Relaxed surfaces of Hf3Ti3N3C2 (Cm)

Miller indices refer to the conventional cell with roughly a = 5.5 Å, b = 9.4 Å, c = 5.4 Å, beta = 109.7°. A slab's termination, or an adsorbate's site, needn't be the most stable one. Unless it was free, the lattice is the bulk crystal's, which may come from another functional.

A (131) slab (10 C, 15 Hf, 15 N and 15 Ti atoms), relaxed in r2SCAN with the first 11 atoms held:
55
Lattice="6.9862 0 0 2.7452 8.4438 0 0 0 24.0259" pbc="T T F"
Hf 2.733 1.325 11.95
C 7.621 2.088 11.934
Ti 5.679 2.748 11.932
C 6.208 4.902 11.933
Hf 6.973 7.059 11.929
N 4.797 7.736 11.93
N 4.924 0.732 11.998
Hf 8.325 4.265 11.995
Ti 4.197 5.789 11.962
N 2.093 6.362 12.002
Ti 9.681 8.428 12.097
C 9.004 6.339 7.42
Hf 0.084 0.036 7.537
N 4.908 0.733 7.524
N 0.741 2.17 7.489
C 3.468 3.536 7.5
N 4.917 7.795 7.481
Hf 5.596 2.743 7.611
Ti 1.504 4.164 7.647
Hf 4.132 5.729 7.573
Ti 2.744 1.425 7.69
Ti 7.027 7.253 7.667
C 2.752 1.399 9.725
N 5.632 2.853 9.749
Hf 3.508 3.563 9.741
N 8.34 4.234 9.712
N 4.219 5.675 9.729
C 6.917 7.043 9.727
Ti 4.932 7.708 9.746
Hf 4.87 0.765 9.804
Ti 0.748 2.247 9.784
Hf 2.049 6.298 9.752
Ti 6.238 4.938 9.867
Ti 4.895 0.824 14.147
Hf 6.189 4.849 14.149
Ti 2.16 6.26 14.116
N 2.804 1.425 14.215
Hf 0.685 2.107 14.154
N 5.505 2.795 14.19
N 1.395 4.239 14.208
C 4.088 5.584 14.152
Hf 4.818 7.75 14.182
C 9.66 8.399 14.164
Ti 3.428 3.481 14.301
Ti 2.9 1.267 16.248
Ti 8.362 4.423 16.218
Hf 4.188 5.625 16.343
Ti 6.885 7.03 16.281
Hf 9.631 8.306 16.325
C 4.816 0.641 16.443
Hf 5.469 2.817 16.381
C 3.364 3.467 16.434
N 8.968 6.305 16.355
N 6.298 4.907 16.474
N 4.852 7.75 16.471

A (10-1) slab (10 C, 15 Hf, 15 N and 15 Ti atoms), relaxed in r2SCAN with the first 11 atoms held:
55
Lattice="6.2573 0 0 0 9.4067 0 0 0 24.137" pbc="T T F"
Ti 0.071 0 11.939
C 1.598 1.569 12.142
N 4.82 1.571 12.064
Ti 0.148 3.019 12.132
Hf 3.201 3.089 12.073
N 1.593 4.703 12.123
Hf 3.201 6.317 12.073
Ti 0.148 6.387 12.132
C 1.598 7.838 12.142
N 4.82 7.836 12.064
Hf 3.186 0 12.198
N 1.656 1.617 7.586
C 4.679 1.566 7.649
N 1.656 7.789 7.586
C 4.679 7.841 7.649
Ti 3.157 0 7.738
Hf 6.239 3.093 7.686
N 4.656 4.703 7.655
Hf 6.239 6.314 7.686
Hf 0.037 0 7.768
Ti 3.251 2.994 7.832
Ti 3.251 6.413 7.832
N 3.23 3.123 9.847
Ti 4.729 4.703 9.761
N 3.23 6.283 9.847
N 6.242 0 9.897
Hf 1.611 1.59 9.875
Ti 4.815 1.664 9.932
C 0.004 3.13 9.899
C 0.004 6.277 9.899
Ti 4.815 7.742 9.932
Hf 1.611 7.817 9.875
Hf 1.58 4.703 9.971
Ti 1.677 4.703 14.17
N 3.189 0 14.331
Hf 4.811 1.595 14.281
Ti 1.73 1.651 14.322
N 0.157 3.128 14.328
N 0.157 6.279 14.328
Ti 1.73 7.756 14.322
Hf 4.811 7.812 14.281
C 3.2 3.121 14.358
Hf 4.787 4.703 14.372
C 3.2 6.286 14.358
Ti 3.249 0 16.351
Ti 3.319 3.003 16.436
Ti 3.319 6.404 16.436
Hf 0.114 3.075 16.468
Hf 0.114 6.332 16.468
Hf 0.176 0 16.557
N 1.746 1.597 16.585
C 4.793 1.579 16.605
N 4.794 4.703 16.561
N 1.746 7.809 16.585
C 4.793 7.827 16.605
